Relaxed structures from a DFT study of Co substituting for Cu at the (101)[010] symmetric tilt grain boundary in θ-CuAl2

They can include metastable forms and reference structures, such as a clean host or a free molecule. Learned potentials proposed many of the starting structures, and made any amorphous part.

A periodic cell (Al64CoCu31), relaxed in r2SCAN:
96
Lattice="12.0028 0 0 0 12.0028 0 0 0 9.5995" pbc="T T T"
Al 1.979 0.922 0.04
Al 11.083 1.983 0.038
Al 5.048 2.051 0.001
Al 9.954 5.045 0.001
Al 2.048 6.957 0.001
Al 5.037 8.047 -0.001
Al 0.92 10.022 0.042
Al 6.955 9.952 0
Al 10.022 11.082 0.038
Co 0 0.002 1.196
Cu 6.002 -0.001 1.2
Cu 2.998 2.998 1.199
Cu 9.002 2.998 1.199
Cu 0 6.002 1.199
Cu 6.002 6.001 1.199
Cu 2.998 9.005 1.199
Cu 9.003 9.005 1.199
Al 10.024 0.922 2.353
Al 3.959 0.951 2.405
Al 0.919 1.982 2.356
Al 6.955 2.049 2.4
Al 5.036 3.957 2.399
Al 11.05 3.959 2.404
Al 2.049 5.048 2.399
Al 8.047 5.037 2.4
Al 3.956 6.966 2.4
Al 9.952 6.955 2.397
Al 0.95 8.046 2.403
Al 6.965 8.046 2.4
Al 5.047 9.953 2.399
Al 11.081 10.024 2.355
Al 1.983 11.084 2.357
Al 8.047 11.054 2.404
Cu -0.001 0.001 3.63
Cu 6.001 0 3.6
Cu 2.979 2.991 3.59
Cu 9.013 2.978 3.59
Cu 6.001 6.002 3.599
Cu 12.001 6.003 3.599
Cu 2.991 9.023 3.59
Cu 9.024 9.013 3.59
Al 2.049 0.961 4.803
Al 8.044 0.957 4.8
Al 5.046 2.05 4.797
Al 11.044 2.052 4.806
Al 0.956 3.957 4.797
Al 6.96 3.952 4.796
Al 3.953 5.041 4.797
Al 9.953 5.045 4.796
Al 2.049 6.958 4.795
Al 8.05 6.962 4.796
Al 11.045 8.046 4.799
Al 5.043 8.05 4.798
Al 0.957 9.951 4.804
Al 6.955 9.953 4.796
Al 3.957 11.045 4.798
Al 9.952 11.043 4.805
Cu 0 -0.001 5.997
Cu 6.001 -0.001 6
Cu 3 3.001 5.999
Cu 9.001 3.001 5.998
Cu 0.001 6.001 5.999
Cu 6.002 6.001 5.999
Cu 3 9.002 5.999
Cu 9 9.002 5.999
Al 3.957 0.957 7.2
Al 9.951 0.959 7.19
Al 6.956 2.049 7.204
Al 0.958 2.051 7.19
Al 5.042 3.953 7.201
Al 11.045 3.957 7.199
Al 2.05 5.046 7.202
Al 8.049 5.041 7.201
Al 3.951 6.96 7.201
Al 9.952 6.956 7.2
Al 0.958 8.044 7.2
Al 6.961 8.05 7.2
Al 5.046 9.954 7.203
Al 11.044 9.95 7.189
Al 2.05 11.043 7.19
Al 8.045 11.045 7.202
Cu 5.999 0 8.4
Cu 12.001 0 8.363
Cu 2.99 2.978 8.407
Cu 9.024 2.99 8.407
Cu -0.001 6.001 8.399
Cu 6 6.002 8.399
Cu 2.98 9.013 8.407
Cu 9.014 9.023 8.407
Al 8.044 0.951 9.594
Al 0.95 3.958 9.595
Al 6.964 3.956 9.597
Al 3.956 5.037 9.598
Al 8.046 6.966 9.598
Al 11.053 8.046 9.594
Al 3.957 11.052 9.595

A periodic cell (Al112CoCu55), relaxed in r2SCAN with the first 28 atoms held:
168
Lattice="9.0021 -3.8423 0 6.0014 7.6847 0 0 0 26.5595" pbc="T T T"
Cu 6.043 -1.487 0
Al 4.078 0.1 0
Al 10.079 0.101 0
Al 1.006 0.968 0
Al 7.007 0.969 0
Cu 3.042 2.355 0
Cu 9.043 2.356 0
Al 7.079 3.943 0
Al 13.08 3.943 0
Al 4.006 4.811 0
Al 10.007 4.811 0
Cu 6.042 6.198 0
Al 8.067 -1.391 1.569
Al 5.066 2.451 1.569
Al 11.068 2.452 1.569
Al 8.067 6.294 1.569
Cu 8.968 -3.787 1.955
Cu 5.968 0.055 1.955
Cu 11.969 0.055 1.955
Cu 8.968 3.897 1.955
Cu 8.968 -3.787 24.604
Cu 5.968 0.055 24.604
Cu 11.969 0.055 24.604
Cu 8.968 3.897 24.604
Al 8.067 -1.391 24.991
Al 5.066 2.451 24.991
Al 11.068 2.452 24.991
Al 8.067 6.294 24.991
Al 2.1 1.589 2.368
Al 8.099 1.589 2.368
Al 5.1 5.432 2.369
Al 11.102 5.431 2.37
Al 3.967 0.08 3.51
Al 9.967 0.077 3.503
Al 6.966 3.926 3.509
Al 12.968 3.924 3.513
Cu 9.001 -2.255 3.811
Cu 5.999 1.59 3.815
Cu 12.001 1.592 3.813
Cu 9.004 5.431 3.816
Al 6.955 -0.762 4.175
Al 3.957 3.088 4.178
Al 9.96 3.085 4.181
Al 6.958 6.927 4.179
Al 2.047 1.585 5.364
Al 8.045 1.583 5.358
Al 5.053 5.434 5.373
Al 11.05 5.428 5.379
Cu 3.004 -0.761 5.706
Cu 8.999 -0.768 5.701
Cu 5.998 3.089 5.704
Cu 12.007 3.08 5.711
Al 8.044 -3.106 6.047
Al 5.054 0.744 6.048
Al 11.056 0.73 6.032
Al 8.055 4.582 6.051
Al 6.949 -0.772 7.239
Al 3.961 3.095 7.245
Al 9.964 3.07 7.231
Al 6.961 6.929 7.242
Cu 3.01 0.748 7.575
Cu 9.009 0.73 7.564
Cu 6.031 4.585 7.593
Cu 11.986 4.573 7.607
Al 3.948 -1.603 7.923
Al 9.962 -1.622 7.908
Al 6.962 2.227 7.891
Al 12.969 2.243 7.918
Al 8.038 -3.099 9.12
Al 5.058 0.748 9.12
Al 11.064 0.721 9.084
Al 8.07 4.553 9.168
Cu 9.011 2.198 9.431
Cu 5.993 -1.604 9.477
Cu 3.014 2.231 9.471
Cu 6.002 6.091 9.464
Al 2.067 -0.106 9.773
Al 8.031 -0.124 9.751
Al 5.037 3.745 9.777
Al 10.976 3.74 9.848
Al 9.918 -1.607 10.905
Al 6.971 2.278 10.915
Al 12.922 2.251 10.916
Al 9.87 5.984 10.948
Cu 6.048 -0.046 11.32
Co 8.985 3.736 11.307
Cu 3.026 3.79 11.319
Cu 6.076 7.603 11.329
Al 6.974 -2.429 11.716
Al 3.945 1.395 11.722
Al 9.927 1.448 11.682
Al 7.03 5.193 11.693
Al 10.887 3.743 12.973
Cu 8.973 -2.375 13.281
Al 4.988 -0.938 13.275
Al 10.953 -0.906 13.275
Al 1.949 -0.101 13.325
Al 7.938 -0.105 13.308
Cu 5.978 1.485 13.283
Cu 11.983 1.499 13.28
Al 14.067 2.815 13.275
Al 8.043 2.893 13.255
Al 4.935 3.736 13.289
Cu 8.982 5.323 13.315
Al 6.917 -2.481 14.826
Al 3.941 1.39 14.842
Al 9.97 1.416 14.846
Al 6.955 5.221 14.872
Cu 6.047 -0.064 15.241
Cu 3.048 3.783 15.235
Cu 6.033 7.625 15.246
Cu 9.043 3.778 15.257
Al 3.915 -1.599 15.641
Al 9.92 -1.598 15.643
Al 6.928 2.248 15.62
Al 12.919 2.252 15.644
Al 2.049 -0.091 16.779
Al 8.049 -0.093 16.781
Al 5.057 3.746 16.781
Al 11.049 3.747 16.798
Cu 6.012 -1.602 17.091
Cu 3.014 2.246 17.091
Cu 9.013 2.239 17.097
Cu 6.012 6.087 17.098
Al 5.052 0.748 17.45
Al 8.052 -3.09 17.459
Al 11.054 0.745 17.458
Al 8.053 4.588 17.474
Al 3.972 -1.594 18.653
Al 9.971 -1.596 18.651
Al 6.965 2.243 18.652
Al 12.967 2.245 18.652
Cu 3.009 0.749 18.977
Cu 9.008 0.747 18.981
Cu 6.006 4.59 18.984
Cu 12.012 4.591 18.982
Al 6.963 -0.751 19.322
Al 3.962 3.092 19.321
Al 9.964 3.089 19.328
Al 6.965 6.933 19.321
Al 8.049 -3.099 20.518
Al 5.048 0.745 20.516
Al 11.048 0.745 20.52
Al 8.048 4.587 20.516
Cu 3.004 -0.755 20.859
Cu 9.003 -0.756 20.86
Cu 6 3.086 20.862
Cu 12.005 3.086 20.862
Al 2.044 1.589 21.189
Al 8.044 1.589 21.191
Al 5.045 5.432 21.192
Al 11.046 5.433 21.191
Al 6.961 -0.756 22.385
Al 3.959 3.087 22.384
Al 9.961 3.086 22.384
Al 6.962 6.929 22.383
Cu 9.002 -2.253 22.746
Cu 5.999 1.59 22.747
Cu 12.001 1.59 22.749
Cu 9 5.432 22.745
Al 3.965 0.082 23.056
Al 9.967 0.081 23.056
Al 6.966 3.924 23.056
Al 12.968 3.924 23.056
Al 2.1 1.585 24.192
Al 8.101 1.585 24.193
Al 5.1 5.43 24.195
Al 11.101 5.429 24.193

A periodic cell (Al112CoCu55), relaxed in r2SCAN with the first 28 atoms held:
168
Lattice="9.0021 -3.8423 0 6.0014 7.6847 0 0 0 26.5595" pbc="T T T"
Cu 6.043 -1.487 0
Al 4.078 0.1 0
Al 10.079 0.101 0
Al 1.006 0.968 0
Al 7.007 0.969 0
Cu 3.042 2.355 0
Cu 9.043 2.356 0
Al 7.079 3.943 0
Al 13.08 3.943 0
Al 4.006 4.811 0
Al 10.007 4.811 0
Cu 6.042 6.198 0
Al 8.067 -1.391 1.569
Al 5.066 2.451 1.569
Al 11.068 2.452 1.569
Al 8.067 6.294 1.569
Cu 8.968 -3.787 1.955
Cu 5.968 0.055 1.955
Cu 11.969 0.055 1.955
Cu 8.968 3.897 1.955
Cu 8.968 -3.787 24.604
Cu 5.968 0.055 24.604
Cu 11.969 0.055 24.604
Cu 8.968 3.897 24.604
Al 8.067 -1.391 24.991
Al 5.066 2.451 24.991
Al 11.068 2.452 24.991
Al 8.067 6.294 24.991
Al 2.1 1.589 2.369
Al 8.101 1.589 2.369
Al 5.1 5.431 2.371
Al 11.1 5.43 2.369
Al 3.967 0.08 3.511
Al 9.969 0.081 3.51
Al 6.968 3.923 3.512
Al 12.968 3.923 3.512
Cu 9.002 -2.254 3.816
Cu 6 1.587 3.817
Cu 12.002 1.59 3.815
Cu 9.002 5.432 3.816
Al 6.957 -0.759 4.179
Al 3.956 3.086 4.179
Al 9.959 3.085 4.179
Al 6.958 6.926 4.179
Al 2.048 1.591 5.372
Al 8.048 1.587 5.373
Al 5.047 5.43 5.371
Al 11.05 5.432 5.375
Cu 3.001 -0.758 5.707
Cu 9.003 -0.76 5.704
Cu 6.002 3.081 5.705
Cu 12.005 3.085 5.708
Al 11.053 0.74 6.043
Al 8.051 4.582 6.044
Al 8.051 -3.1 6.052
Al 5.055 0.738 6.053
Al 3.957 3.084 7.249
Al 9.962 3.091 7.244
Al 6.961 6.926 7.239
Al 6.964 -0.757 7.252
Cu 3.011 0.748 7.587
Cu 9.015 0.742 7.582
Cu 6.008 4.581 7.586
Cu 12.009 4.589 7.591
Al 3.971 -1.598 7.921
Al 9.966 -1.603 7.924
Al 6.965 2.234 7.916
Al 12.966 2.234 7.914
Al 8.057 -3.117 9.107
Al 5.053 0.744 9.116
Al 11.06 0.736 9.114
Al 8.062 4.581 9.109
Cu 6.028 -1.618 9.495
Cu 2.985 2.232 9.492
Cu 9.016 2.242 9.463
Cu 6.02 6.068 9.469
Al 2.047 -0.101 9.763
Al 8.055 -0.088 9.774
Al 5.043 3.732 9.781
Al 11.066 3.73 9.789
Al 3.918 -1.607 10.919
Al 6.925 2.244 10.925
Al 12.941 2.21 10.924
Al 9.861 -1.621 11.002
Cu 6.045 -0.062 11.322
Cu 3.054 3.762 11.342
Cu 9.057 3.778 11.327
Cu 6.069 7.576 11.315
Al 3.976 1.389 11.727
Al 9.994 1.409 11.699
Al 6.921 5.184 11.741
Al 7.069 -2.38 11.767
Co 9.006 -2.386 13.286
Al 10.983 -1.018 13.283
Al 4.979 -0.943 13.282
Al 8.047 -0.176 13.299
Al 1.887 -0.083 13.293
Cu 6.035 1.446 13.286
Cu 11.997 1.478 13.283
Al 8.084 2.799 13.283
Al 13.93 3.029 13.28
Al 4.944 3.713 13.291
Al 10.943 3.752 13.3
Cu 8.959 5.33 13.283
Al 7.06 -2.392 14.804
Al 3.974 1.385 14.842
Al 6.924 5.182 14.83
Al 9.992 1.405 14.87
Cu 6.042 -0.062 15.248
Cu 3.049 3.763 15.227
Cu 9.053 3.777 15.243
Cu 6.062 7.575 15.253
Al 3.918 -1.606 15.643
Al 9.856 -1.62 15.561
Al 6.924 2.248 15.64
Al 12.941 2.211 15.637
Al 2.047 -0.104 16.795
Al 8.053 -0.089 16.789
Al 5.041 3.732 16.78
Al 11.067 3.73 16.771
Cu 6.027 -1.618 17.072
Cu 2.984 2.23 17.072
Cu 9.016 2.242 17.104
Cu 6.019 6.067 17.096
Al 8.05 -3.119 17.458
Al 5.048 0.743 17.452
Al 11.056 0.735 17.451
Al 8.057 4.58 17.458
Al 3.971 -1.598 18.646
Al 9.964 -1.604 18.641
Al 6.968 2.235 18.651
Al 12.967 2.235 18.651
Cu 3.007 0.746 18.975
Cu 9.014 0.74 18.981
Cu 6.006 4.579 18.976
Cu 12.006 4.587 18.972
Al 6.963 -0.757 19.315
Al 3.958 3.081 19.313
Al 9.962 3.09 19.32
Al 6.962 6.923 19.324
Al 8.047 -3.099 20.51
Al 5.049 0.739 20.509
Al 11.051 0.738 20.519
Al 8.047 4.583 20.518
Cu 3 -0.757 20.858
Cu 9.002 -0.76 20.86
Cu 6.002 3.082 20.859
Cu 12.005 3.085 20.855
Al 2.046 1.59 21.187
Al 8.046 1.585 21.19
Al 5.044 5.427 21.188
Al 11.047 5.432 21.186
Al 6.96 -0.76 22.385
Al 3.959 3.085 22.382
Al 9.961 3.085 22.382
Al 6.962 6.927 22.383
Cu 9.001 -2.255 22.744
Cu 5.999 1.586 22.744
Cu 12.001 1.589 22.745
Cu 9.002 5.431 22.745
Al 3.965 0.08 23.054
Al 9.967 0.08 23.056
Al 6.967 3.921 23.053
Al 12.966 3.924 23.054
Al 2.099 1.586 24.193
Al 8.101 1.585 24.192
Al 5.101 5.428 24.192
Al 11.101 5.429 24.193

A slab (Al112CoCu55), relaxed in r2SCAN with the first 28 atoms held:
168
Lattice="9.0021 -3.8423 0 6.0014 7.6847 0 0 0 38.04" pbc="T T F"
Cu 5.957 0.001 16.125
Cu 11.958 0.001 16.125
Cu 8.958 3.843 16.125
Cu 14.96 3.843 16.125
Al 8.061 -1.443 16.526
Al 5.061 2.399 16.526
Al 11.062 2.399 16.526
Al 8.061 6.241 16.526
Cu 6.03 -1.553 18.077
Al 4.078 0.04 18.078
Al 10.079 0.041 18.078
Al 1.004 0.894 18.084
Al 7.005 0.895 18.084
Cu 3.03 2.289 18.077
Cu 9.031 2.29 18.077
Al 7.079 3.883 18.078
Al 13.08 3.883 18.078
Al 4.005 4.737 18.084
Al 10.006 4.737 18.084
Cu 6.03 6.132 18.077
Al 8.042 -1.456 19.645
Al 5.041 2.386 19.645
Al 11.043 2.386 19.645
Al 8.042 6.228 19.645
Cu 5.951 -0.002 20.035
Cu 11.953 -0.001 20.035
Cu 8.952 3.841 20.035
Cu 14.954 3.84 20.035
Al 7.314 -2.096 6.497
Al 4.314 1.746 6.496
Al 10.314 1.745 6.497
Al 7.315 5.589 6.497
Cu 5.97 -0.024 6.761
Cu 11.971 -0.025 6.761
Cu 8.97 3.818 6.761
Cu 14.971 3.818 6.761
Al 3.992 -1.566 7.144
Al 9.992 -1.567 7.145
Al 6.993 2.275 7.143
Al 12.993 2.275 7.146
Al 2.01 -0.078 8.304
Al 8.011 -0.077 8.304
Al 5.011 3.764 8.303
Al 11.012 3.765 8.304
Cu 5.997 -1.618 8.653
Cu 2.996 2.224 8.652
Cu 8.998 2.224 8.653
Cu 5.997 6.066 8.653
Al 8.015 -3.143 9.005
Al 5.015 0.7 9.005
Al 11.016 0.699 9.006
Al 8.015 4.542 9.005
Al 3.955 -1.642 10.178
Al 9.956 -1.642 10.178
Al 6.956 2.2 10.178
Al 12.957 2.2 10.178
Cu 2.979 0.693 10.528
Cu 8.98 0.692 10.528
Cu 5.98 4.534 10.528
Cu 11.981 4.534 10.528
Al 6.945 -0.802 10.854
Al 3.944 3.04 10.854
Al 9.945 3.04 10.855
Al 6.945 6.883 10.854
Al 8.027 -3.155 12.044
Al 5.026 0.688 12.044
Al 11.027 0.687 12.045
Al 8.027 4.529 12.045
Cu 2.983 -0.811 12.395
Cu 8.984 -0.811 12.396
Cu 5.983 3.031 12.396
Cu 11.985 3.031 12.396
Al 2.024 1.538 12.72
Al 8.026 1.538 12.72
Al 5.025 5.38 12.72
Al 11.026 5.381 12.72
Al 6.94 -0.814 13.909
Al 3.939 3.029 13.909
Al 9.94 3.029 13.909
Al 6.94 6.872 13.908
Cu 8.982 -2.309 14.27
Cu 5.981 1.533 14.269
Cu 11.983 1.533 14.27
Cu 8.982 5.376 14.269
Al 3.948 0.021 14.59
Al 9.949 0.021 14.591
Al 6.949 3.863 14.591
Al 12.95 3.864 14.591
Al 2.082 1.533 15.719
Al 8.083 1.533 15.72
Al 5.083 5.375 15.72
Al 11.083 5.376 15.719
Al 2.08 1.534 20.449
Al 8.077 1.536 20.448
Al 5.081 5.376 20.45
Al 11.079 5.376 20.45
Al 3.946 0.029 21.577
Al 9.947 0.028 21.569
Al 6.948 3.875 21.577
Al 12.948 3.874 21.575
Cu 8.984 -2.308 21.889
Cu 5.981 1.535 21.896
Cu 11.984 1.536 21.89
Cu 8.984 5.378 21.895
Al 6.942 -0.814 22.249
Al 3.944 3.035 22.251
Al 9.948 3.034 22.25
Al 6.946 6.875 22.25
Al 2.036 1.532 23.429
Al 8.037 1.531 23.423
Al 5.043 5.378 23.435
Al 11.039 5.373 23.437
Cu 2.993 -0.811 23.778
Cu 8.991 -0.816 23.768
Cu 5.988 3.036 23.777
Cu 11.999 3.026 23.775
Al 8.034 -3.157 24.118
Al 5.042 0.69 24.126
Al 11.045 0.678 24.11
Al 8.04 4.531 24.126
Al 6.952 -0.817 25.304
Al 3.954 3.042 25.317
Al 9.955 3.019 25.284
Al 6.952 6.88 25.308
Cu 2.992 0.7 25.635
Cu 8.994 0.683 25.624
Cu 11.978 4.523 25.649
Cu 6.011 4.533 25.651
Al 3.945 -1.652 25.986
Al 9.955 -1.663 25.979
Al 6.955 2.182 25.967
Al 12.955 2.191 25.991
Al 8.038 -3.147 27.166
Al 5.036 0.699 27.175
Al 11.042 0.68 27.161
Al 8.075 4.51 27.226
Cu 6.005 -1.655 27.499
Cu 3 2.187 27.517
Cu 9.006 2.156 27.478
Cu 6.001 6.042 27.497
Al 2.037 -0.152 27.846
Al 8.033 -0.177 27.834
Al 5.018 3.703 27.852
Al 10.977 3.68 27.865
Al 9.974 -1.661 29.034
Al 7.003 2.227 28.972
Al 12.982 2.194 29.023
Al 9.945 5.96 29.01
Cu 5.981 -0.119 29.355
Cu 2.961 3.736 29.375
Co 9.002 3.704 29.351
Cu 6.001 7.539 29.377
Al 6.994 -2.407 29.723
Al 3.96 1.426 29.742
Al 9.909 1.462 29.735
Al 7.045 5.205 29.687
Al 10.974 3.768 30.757
Al 1.985 -0.085 30.892
Al 7.966 -0.078 30.913
Al 5.027 3.782 30.852
Cu 6.002 1.472 31.238
Cu 9.027 5.322 31.241
Cu 9.014 -2.378 31.259
Cu 12.027 1.465 31.251
Al 7.817 3.092 31.361
Al 4.674 -0.602 31.514
Al 10.636 -0.566 31.517
Al 13.625 3.27 31.525

A slab (Al112CoCu55, net moment 0.9 μB), relaxed in r2SCAN with the first 28 atoms held:
168
Lattice="9.0021 -3.8423 0 6.0014 7.6847 0 0 0 38.04" pbc="T T F"
Cu 5.957 0.001 16.125
Cu 11.958 0.001 16.125
Cu 8.958 3.843 16.125
Cu 14.96 3.843 16.125
Al 8.061 -1.443 16.526
Al 5.061 2.399 16.526
Al 11.062 2.399 16.526
Al 8.061 6.241 16.526
Cu 6.03 -1.553 18.077
Al 4.078 0.04 18.078
Al 10.079 0.041 18.078
Al 1.004 0.894 18.084
Al 7.005 0.895 18.084
Cu 3.03 2.289 18.077
Cu 9.031 2.29 18.077
Al 7.079 3.883 18.078
Al 13.08 3.883 18.078
Al 4.005 4.737 18.084
Al 10.006 4.737 18.084
Cu 6.03 6.132 18.077
Al 8.042 -1.456 19.645
Al 5.041 2.386 19.645
Al 11.043 2.386 19.645
Al 8.042 6.228 19.645
Cu 5.951 -0.002 20.035
Cu 11.953 -0.001 20.035
Cu 8.952 3.841 20.035
Cu 14.954 3.84 20.035
Al 7.319 -2.11 6.506
Al 4.323 1.758 6.502
Al 10.268 1.761 6.505
Al 7.294 5.475 6.52
Cu 5.961 -0.026 6.766
Cu 11.955 -0.013 6.772
Co 8.985 3.8 6.834
Cu 5.985 7.632 6.769
Al 7.07 2.316 7.042
Al 3.97 -1.633 7.138
Al 13.002 2.26 7.149
Al 9.991 -1.572 7.153
Al 2.029 -0.085 8.299
Al 7.993 -0.079 8.313
Al 5.029 3.744 8.304
Al 10.974 3.769 8.282
Cu 6 -1.617 8.656
Cu 2.999 2.222 8.656
Cu 8.995 2.199 8.683
Cu 6.003 6.066 8.664
Al 8.01 -3.147 9.004
Al 5.011 0.693 8.996
Al 11.024 0.685 9.022
Al 8.055 4.526 8.981
Al 9.958 -1.658 10.184
Al 3.958 -1.633 10.187
Al 6.947 2.185 10.192
Al 12.963 2.201 10.175
Cu 2.986 0.699 10.536
Cu 8.985 0.687 10.534
Cu 6.004 4.527 10.517
Cu 11.973 4.527 10.517
Al 6.946 -0.811 10.859
Al 3.952 3.046 10.852
Al 9.956 3.025 10.876
Al 6.957 6.881 10.854
Al 8.032 -3.159 12.042
Al 5.035 0.692 12.043
Al 8.035 4.528 12.044
Al 11.036 0.682 12.054
Cu 2.989 -0.811 12.398
Cu 8.987 -0.813 12.395
Cu 5.986 3.037 12.401
Cu 11.997 3.029 12.394
Al 2.026 1.536 12.724
Al 8.024 1.534 12.728
Al 5.036 5.382 12.72
Al 11.035 5.38 12.72
Al 6.943 -0.813 13.912
Al 3.941 3.035 13.907
Al 9.944 3.03 13.905
Al 6.945 6.872 13.91
Cu 8.985 -2.308 14.272
Cu 5.981 1.536 14.273
Cu 11.985 1.537 14.274
Cu 8.989 5.377 14.272
Al 3.95 0.023 14.592
Al 9.949 0.022 14.593
Al 6.95 3.868 14.592
Al 12.953 3.866 14.589
Al 2.084 1.533 15.719
Al 8.083 1.533 15.719
Al 5.084 5.377 15.72
Al 11.087 5.375 15.721
Al 2.079 1.533 20.45
Al 8.08 1.533 20.45
Al 5.079 5.376 20.45
Al 11.08 5.376 20.452
Al 3.945 0.029 21.576
Al 9.947 0.028 21.576
Al 6.947 3.871 21.577
Al 12.948 3.871 21.577
Cu 8.983 -2.309 21.893
Cu 5.981 1.534 21.894
Cu 11.983 1.534 21.893
Cu 8.982 5.376 21.894
Al 6.943 -0.811 22.248
Al 3.941 3.031 22.25
Al 9.943 3.031 22.249
Al 6.942 6.873 22.25
Al 2.034 1.533 23.434
Al 8.036 1.533 23.434
Al 5.035 5.375 23.434
Al 11.036 5.376 23.433
Cu 2.988 -0.813 23.776
Cu 8.988 -0.814 23.776
Cu 5.988 3.029 23.776
Cu 11.99 3.029 23.776
Al 8.037 -3.157 24.122
Al 5.036 0.686 24.122
Al 11.037 0.686 24.122
Al 8.037 4.528 24.122
Al 6.952 -0.807 25.312
Al 3.951 3.035 25.312
Al 9.952 3.035 25.312
Al 6.952 6.877 25.312
Cu 2.989 0.691 25.64
Cu 8.991 0.691 25.639
Cu 5.99 4.533 25.64
Cu 11.992 4.533 25.639
Al 3.954 -1.652 25.987
Al 9.956 -1.652 25.987
Al 6.955 2.19 25.987
Al 12.956 2.19 25.987
Al 8.043 -3.146 27.168
Al 5.042 0.697 27.168
Al 11.044 0.696 27.168
Al 8.043 4.539 27.168
Cu 6.005 -1.655 27.508
Cu 3.004 2.188 27.509
Cu 9.005 2.188 27.508
Cu 6.005 6.03 27.508
Al 2.036 -0.154 27.85
Al 8.037 -0.154 27.85
Al 5.037 3.688 27.851
Al 11.038 3.688 27.85
Al 3.977 -1.653 29.034
Al 9.978 -1.653 29.034
Al 6.977 2.189 29.034
Al 12.979 2.189 29.034
Cu 5.992 -0.124 29.374
Cu 2.992 3.719 29.374
Cu 8.993 3.718 29.373
Cu 5.993 7.561 29.374
Al 6.976 -2.429 29.733
Al 3.975 1.414 29.733
Al 9.977 1.413 29.733
Al 6.976 5.256 29.733
Al 1.996 -0.079 30.887
Al 7.997 -0.079 30.887
Al 4.997 3.763 30.887
Al 10.998 3.763 30.887
Cu 9.02 -2.377 31.269
Cu 6.019 1.465 31.269
Cu 12.021 1.465 31.269
Cu 9.02 5.307 31.269
Al 4.674 -0.601 31.534
Al 10.676 -0.602 31.534
Al 7.676 3.24 31.534
Al 13.677 3.241 31.533
